Relaxed crystal structures

Cr2WO6 (Pbcn), relaxed in r2SCAN+U:
{"group": "Pbcn", "cell": {"a": 4.473, "b": 16.57, "c": 4.979}, "sites": [["Cr", "4c", 0, 0.0482, 0.25], ["W", "4c", 0, 0.3815, 0.25], ["Cr", "4c", 0, 0.7163, 0.25], ["O", "8d", 0.2721, 0.1263, 0.4274], ["O", "8d", 0.264, 0.4593, 0.4088], ["O", "8d", 0.2685, 0.7964, 0.4154]]}

Mn2WO6 (P42/mnm), relaxed in r2SCAN+U:
{"group": "P4_2/mnm", "cell": {"a": 4.713, "c": 8.759}, "sites": [["Mn", "4e", 0, 0, 0.3355], ["W", "2a", 0, 0, 0], ["O", "4f", 0.2984, 0.2984, 0], ["O", "8j", 0.3143, 0.3143, 0.3358]]}

Cr2W2O9 (R-3c), relaxed in r2SCAN+U:
{"group": "R-3c", "cell": {"a": 4.902, "c": 39.621}, "sites": [["Cr", "12c", 0, 0, 0.3338], ["W", "12c", 0, 0, 0.0547], ["O", "36f", 0.3266, 0.3232, 0.0272], ["O", "18e", 0.6158, 0, 0.25]]}

Rh2W3O12 (Pbcn), relaxed in r2SCAN+U:
{"group": "Pbcn", "cell": {"a": 12.787, "b": 9.306, "c": 9.381}, "sites": [["Rh", "8d", 0.3808, 0.2499, 0.4632], ["W", "4c", 0, 0.4785, 0.25], ["W", "8d", 0.3543, 0.4017, 0.1246], ["O", "8d", 0.1409, 0.0914, 0.1022], ["O", "8d", 0.0599, 0.3733, 0.116], ["O", "8d", 0.26, 0.3248, 0.009], ["O", "8d", 0.4004, 0.0904, 0.323], ["O", "8d", 0.4775, 0.3251, 0.0844], ["O", "8d", 0.3226, 0.3721, 0.3076]]}

Rh2W3O12 (R-3), relaxed in r2SCAN+U:
{"group": "R-3", "cell": {"a": 9.213, "c": 23.736}, "sites": [["Rh", "6c", 0, 0, 0.1436], ["Rh", "6c", 0, 0, 0.36], ["W", "18f", 0.2795, -0.0018, 0.2491], ["O", "18f", 0.1336, 0.9339, 0.1922], ["O", "18f", 0.1842, 1.0166, 0.3116], ["O", "18f", 0.4616, 0.1957, 0.2362], ["O", "18f", 0.3291, 0.8371, 0.2572]]}
